Relaxed structures from a DFT study of the gas-phase ligand exchange TiF4 + BH3 → TiHF3 + BH2F

They can include metastable forms and fragments. Learned potentials proposed many of the starting structures.

An intermediate (1 B, 4 F, 3 H and 1 Ti atoms, singlet), relaxed in ωB97X-D3(BJ):
9
pbc="F F F"
Ti 0.792 -0.026 0.541
F 1.53 1.535 0.314
F -0.781 -1.261 0.053
F 0.518 -0.149 2.254
F 2.002 -1.169 0.039
B -1.045 0.005 -0.7
H -1.014 0.867 0.213
H 0.024 0.158 -1.342
H -2.025 0.041 -1.371
